Relaxed surfaces of Ag2CO3 (P21/m)

Miller indices refer to the conventional cell with roughly a = 4.8 Å, b = 9.6 Å, c = 3.2 Å, beta = 92.0°. A slab's termination, or an adsorbate's site, needn't be the most stable one. Unless it was free, the lattice is the bulk crystal's, which may come from another functional.

A (10-1) slab (16 Ag, 8 C and 24 O atoms), relaxed in r2SCAN:
48
Lattice="5.6733 0 0 0 9.6419 0 0 0 23.2748" pbc="T T F"
O 2.162 6.121 7.246
O 2.162 8.342 7.246
C 1.529 7.231 7.304
O 0.228 7.231 7.429
O 5.544 2.41 7.507
Ag 4.521 5.533 7.547
Ag 4.521 8.93 7.547
O 3.604 1.3 7.631
C 4.249 2.41 7.589
O 3.604 3.521 7.631
Ag 1.241 0.673 7.661
Ag 1.241 4.148 7.661
O 3.712 6.122 10.053
C 3.074 7.231 10.131
O 3.712 8.341 10.053
O 1.383 2.41 10.235
Ag 0.402 5.515 10.185
Ag 0.402 8.948 10.185
Ag 2.789 0.704 10.325
Ag 2.789 4.117 10.325
O 1.79 7.231 10.303
C 0.097 2.41 10.421
O 5.137 1.3 10.513
O 5.137 3.52 10.513
O 5.358 6.121 12.762
O 5.358 8.341 12.762
Ag 2.033 5.525 12.95
C 4.724 7.231 12.854
Ag 2.033 8.938 12.95
O 3.032 2.41 12.971
O 3.439 7.231 13.04
Ag 4.419 0.694 13.09
C 1.747 2.41 13.144
Ag 4.419 4.127 13.09
O 1.11 1.301 13.222
O 1.11 3.52 13.222
Ag 3.581 5.494 15.613
O 1.217 6.121 15.644
O 1.217 8.341 15.644
Ag 3.581 8.969 15.613
Ag 0.301 0.712 15.727
Ag 0.301 4.109 15.727
C 0.573 7.231 15.686
O 4.594 2.41 15.845
O 4.951 7.231 15.768
O 2.66 1.3 16.029
C 3.292 2.41 15.971
O 2.66 3.521 16.029

A (001) slab (16 Ag, 8 C and 24 O atoms), relaxed in r2SCAN:
48
Lattice="4.9057 0 0 0 9.6419 0 0 0 25.7631" pbc="T T F"
O 2.758 1.302 7.204
O 2.758 3.519 7.204
C 3.333 2.41 7.504
Ag 3.764 5.37 7.59
Ag 3.764 9.093 7.59
O 4.826 7.231 8.007
O 4.469 2.41 8.128
C 1.079 7.231 8.62
Ag 0.846 0.799 8.876
Ag 0.846 4.022 8.876
O 1.647 6.124 8.913
O 1.647 8.339 8.913
O 2.574 1.3 10.453
O 2.574 3.521 10.453
Ag 3.568 5.504 10.53
Ag 3.568 8.959 10.53
C 3.151 2.41 10.737
O 4.302 2.41 11.325
O 4.711 7.231 11.294
C 0.972 7.231 11.857
Ag 0.537 0.674 12.056
Ag 0.537 4.147 12.056
O 1.552 6.122 12.137
O 1.552 8.341 12.137
O 2.337 1.301 13.627
O 2.337 3.52 13.627
Ag 3.352 5.495 13.707
Ag 3.352 8.968 13.707
C 2.917 2.41 13.907
O 4.493 7.231 14.438
O 4.083 2.41 14.469
C 0.738 7.231 15.027
Ag 0.321 0.683 15.233
Ag 0.321 4.138 15.233
O 1.315 6.121 15.31
O 1.315 8.341 15.31
O 2.242 1.303 16.85
O 2.242 3.518 16.85
Ag 3.043 5.62 16.887
Ag 3.043 8.843 16.887
C 2.81 2.41 17.143
O 4.326 7.231 17.635
O 3.969 2.41 17.756
Ag 0.125 0.549 18.173
Ag 0.125 4.272 18.173
C 0.556 7.231 18.259
O 1.131 6.123 18.559
O 1.131 8.34 18.559

A (11-1) slab (16 Ag, 8 C and 24 O atoms), relaxed in r2SCAN:
48
Lattice="5.6733 0 0 -1.6072 10.0249 0 0 0 24.3931" pbc="T T F"
O 3.716 1.114 7.457
Ag 1.564 1.058 7.551
O -0.152 2.38 7.567
C 4.232 2.257 7.688
O 3.535 3.285 8.031
Ag 1.153 4.032 8.142
O 2.118 5.973 8.248
Ag 4.425 5.335 8.415
C 1.497 7.042 8.593
O 0.192 7.032 8.658
O 2.154 8.099 8.869
Ag -1.14 8.653 9.263
Ag 1.274 9.898 9.834
O 5.204 0.392 10.209
O 1.438 1.544 10.319
C 0.147 1.492 10.449
Ag 2.796 3.216 10.739
O 5.165 2.53 10.816
O 3.711 5.219 10.945
Ag 0.394 4.576 10.981
C 3.074 6.271 11.317
O 1.789 6.227 11.476
O 3.716 7.359 11.533
Ag 0.407 7.899 11.888
Ag 2.808 9.145 12.505
O 3.032 0.793 12.917
O -0.502 9.686 12.86
C 1.748 0.748 13.076
O 1.111 1.801 13.448
Ag 4.428 2.443 13.412
O -0.343 4.49 13.577
Ag 2.025 3.803 13.654
C 4.675 5.528 13.944
O 3.384 5.476 14.074
O -0.382 6.627 14.184
Ag 1.94 7.147 14.559
Ag -1.319 8.392 15.13
O 1.061 8.945 15.524
O 3.022 10.013 15.735
C 1.718 10.002 15.8
Ag 0.396 1.684 15.978
O 2.703 1.047 16.146
Ag 3.669 2.987 16.251
O 1.287 3.734 16.362
C 0.59 4.762 16.705
O -0.7 4.64 16.827
Ag 3.258 5.961 16.842
O 1.106 5.905 16.936
